Relaxed surfaces of Cs2Se2S (Pmn21)

Miller indices refer to the conventional cell with roughly a = 8.0 Å, b = 11.4 Å, c = 8.2 Å. A slab's termination, or an adsorbate's site, needn't be the most stable one. Unless it was free, the lattice is the bulk crystal's, which may come from another functional.

A (001) slab (16 Cs, 8 S and 16 Se atoms), relaxed in r2SCAN with the first 17 atoms held:
40
Lattice="7.9263 0 0 0 11.3986 0 0 0 31.5159" pbc="T T F"
Cs 0 7.36 12.646
Cs 3.963 1.759 12.659
S 2.194 4.747 13.645
S 5.733 4.747 13.645
Se 1.885 10.4 13.685
Se 6.042 10.4 13.685
Cs 0 2.061 14.94
Cs 3.963 7.624 15.043
Se 3.963 0.471 16.473
Se 0 6.135 16.525
Cs 3.963 4.039 16.788
Cs 0 9.639 16.801
Se 2.078 0.999 17.826
Se 5.848 0.999 17.826
S 1.769 6.652 17.787
S 6.157 6.652 17.787
Cs 3.963 9.338 19.082
Se 3.963 0.654 8.282
Se 0 6.287 8.352
Cs 0 9.756 8.489
Cs 3.963 4.205 8.588
Se 2.059 1.079 9.608
Se 5.868 1.079 9.608
S 1.773 6.764 9.599
S 6.153 6.764 9.599
Cs 3.963 9.368 10.681
Cs 0 3.811 10.823
Se 0 10.953 12.342
Se 3.963 5.288 12.396
Cs 0 3.763 19.103
Se 3.963 5.191 20.68
Se 0 10.852 20.723
Cs 0 7.326 20.843
Cs 3.963 1.701 20.876
S 2.181 4.693 21.937
S 5.745 4.693 21.937
Se 1.893 10.353 22.08
Se 6.033 10.353 22.08
Cs 0 2.002 23.093
Cs 3.963 7.475 23.247

A (110) slab (16 Cs, 8 S and 16 Se atoms), relaxed in r2SCAN:
40
Lattice="8.2829 0 0 0 13.8836 0 0 0 28.4947" pbc="T T F"
Se 8.091 1.711 8.266
Cs 0.937 5.178 8.448
Cs 0.767 12.013 8.351
S 8.145 8.573 8.484
Se 6.724 0.383 9.66
Se 6.815 7.283 9.701
Cs 2.929 1.484 10.303
Cs 2.893 8.311 10.364
Se 3.811 11.874 10.453
S 3.751 4.919 10.642
S 8.012 6.735 11.504
Se 8.061 13.681 11.532
Cs 6.913 3.349 11.612
Cs 6.941 10.215 11.578
Se 2.448 11.273 12.309
Se 2.478 4.318 12.376
S 3.753 2.871 13.512
Se 3.801 9.766 13.573
Cs 5.168 6.242 13.718
Cs 5.086 13.308 13.755
Cs 0.945 7.671 14.74
Cs 1.027 0.854 14.776
Se 7.942 11.213 14.922
S 7.895 4.225 14.982
Se 6.62 2.778 16.119
Se 6.589 9.707 16.185
Cs 2.771 3.747 16.883
Cs 2.799 10.764 16.917
S 3.871 0.361 16.991
Se 3.92 7.298 16.962
S 7.892 2.177 17.853
Se 7.952 9.105 18.042
Cs 7.035 12.668 18.131
Cs 7.07 5.612 18.192
Se 2.583 6.713 18.835
Se 2.674 13.696 18.793
Cs 5.078 1.917 20.047
S 4.004 12.406 20.011
Cs 4.909 8.967 20.144
Se 3.95 5.385 20.229

A (001) slab (16 Cs, 8 S and 16 Se atoms), relaxed in r2SCAN with the first 20 atoms held:
40
Lattice="7.9263 0 0 0 11.3986 0 0 0 33.0484" pbc="T T F"
Cs 3.963 7.624 12.434
Se 3.963 0.471 13.864
Se 0 6.135 13.916
Cs 3.963 4.039 14.179
Cs 0 9.639 14.192
Se 2.078 0.999 15.218
Se 5.848 0.999 15.218
S 1.769 6.652 15.178
S 6.157 6.652 15.178
Cs 3.963 9.338 16.473
Cs 0 3.775 16.576
Se 0 10.927 18.005
Se 3.963 5.264 18.058
Cs 3.963 1.759 18.333
Cs 0 7.36 18.32
S 2.194 4.747 19.319
S 5.733 4.747 19.319
Se 1.885 10.4 19.359
Se 6.042 10.4 19.359
Cs 0 2.061 20.614
Cs 3.963 8.879 8.326
Se 0 10.705 9.549
Se 3.963 5.249 9.736
Cs 3.963 1.835 10.205
Cs 0 7.301 10.382
Se 2.086 10.305 10.817
Se 5.841 10.305 10.817
S 2.198 4.776 10.991
S 5.728 4.776 10.991
Cs 0 1.918 12.169
Cs 3.963 7.698 20.857
Se 0 6.037 22.059
Se 3.963 0.492 22.374
Cs 3.963 4.035 22.367
Cs 0 9.591 22.831
S 1.743 6.524 23.331
S 6.183 6.524 23.331
Se 2.043 1.181 23.532
Se 5.884 1.181 23.532
Cs 0 3.97 24.925

A (111) slab (16 Cs, 8 S and 16 Se atoms), relaxed in r2SCAN with the first 14 atoms held:
40
Lattice="11.4644 0 0 5.4801 12.7563 0 0 0 25.6549" pbc="T T F"
S 12.493 7.625 11.335
Se 9.702 1.156 11.413
Cs 1.791 0.121 11.78
Cs 4.522 6.591 11.816
S 6.76 9.328 12.19
Se 3.969 2.941 12.31
Cs 11.912 4.112 12.346
Cs 14.726 10.337 12.348
Cs 10.254 9.559 13.307
Cs 7.523 3.265 13.359
Se 12.308 12.565 14.097
S 9.459 6.202 14.167
Se 4.547 0.088 14.714
Se 7.324 6.482 14.763
Cs 13.563 5.976 8.286
Cs 16.221 12.204 8.305
Se 12.263 2.634 9.04
S 14.88 9.041 9.134
Se 9.957 2.686 9.606
Se 12.716 9.095 9.663
Se 6.601 4.104 9.838
Se 4.326 3.518 10.037
S 9.273 10.448 9.968
Se 7.151 9.839 10.055
Cs 6.106 0.461 10.406
Cs 8.972 6.907 10.482
Se 1.066 1.626 14.998
Se 12.994 7.295 15.035
S 3.655 7.985 14.976
Se 10.258 0.922 15.112
Cs 6.281 10.797 15.598
Cs 3.619 4.591 15.75
S 7.084 5.118 16.528
Se 9.764 11.448 16.639
Cs 10.549 3.934 16.866
Cs 13.299 10.21 16.907
Cs 6.571 1.57 17.196
S 12.648 6.737 17.175
Cs 9.358 7.841 17.227
Se 9.942 0.347 17.408

A (112) slab (24 Cs, 12 S and 24 Se atoms), relaxed in r2SCAN with the first 24 atoms held:
60
Lattice="13.8836 0 0 4.8332 15.4273 0 0 0 27.8479" pbc="T T F"
Se 6.729 14.757 12.157
S 13.567 14.836 12.16
Cs 3.78 9.226 12.314
Cs 10.803 9.266 12.355
Cs 13.313 5.442 12.625
Cs 6.259 5.321 12.67
Cs 10.177 2.603 13.024
Cs 3.316 2.657 13.043
Se 6.709 11.113 13.142
Cs 17.025 13.915 13.109
Se 13.68 11.102 13.197
Cs 10.195 13.926 13.237
Se 7.352 8.827 13.291
S 14.266 8.95 13.323
S 6.714 1.86 13.72
Se 13.627 1.941 13.818
S 12.245 11.401 14.883
Se 5.2 11.438 14.953
Se 2.774 6.553 15.211
Se 9.745 6.598 15.178
Se 11.254 4.82 15.651
S 4.209 4.899 15.654
Cs 13.138 14.716 15.808
Cs 6.278 14.756 15.849
Se 9.911 11.009 8.334
Se 16.779 10.954 8.422
Se 11.28 9.14 8.763
S 4.27 9.273 8.843
Cs 1.744 3.386 9.027
Cs 8.524 3.422 9.026
Cs 7.724 8.481 9.53
Cs 5.765 12.496 9.523
Cs 14.777 8.39 9.623
Cs 12.843 12.492 9.623
Se 4.279 5.685 9.735
Se 11.215 5.666 9.656
Se 12.049 3.445 9.824
S 5.09 3.613 9.885
S 16.178 11.784 10.403
Se 9.196 11.881 10.419
S 2.787 5.846 11.396
Se 9.67 5.909 11.452
Se 7.29 1.038 11.738
Se 0.385 1.091 11.713
Cs 15.724 10.718 16.02
Cs 8.877 10.852 15.959
Cs 12.657 8.047 16.447
Cs 5.62 8.016 16.517
Cs 7.886 3.955 16.683
Cs 14.975 3.972 16.823
S 9.683 14.395 16.838
Se 4.222 1.115 16.885
Se 11.106 1.123 16.864
Se 16.633 14.269 16.857
S 16.057 7.375 17.2
Se 9.128 7.455 17.319
S 2.793 1.285 18.599
Se 9.635 1.342 18.727
Cs 6.045 0.44 19.634
Cs 13.13 0.607 19.56
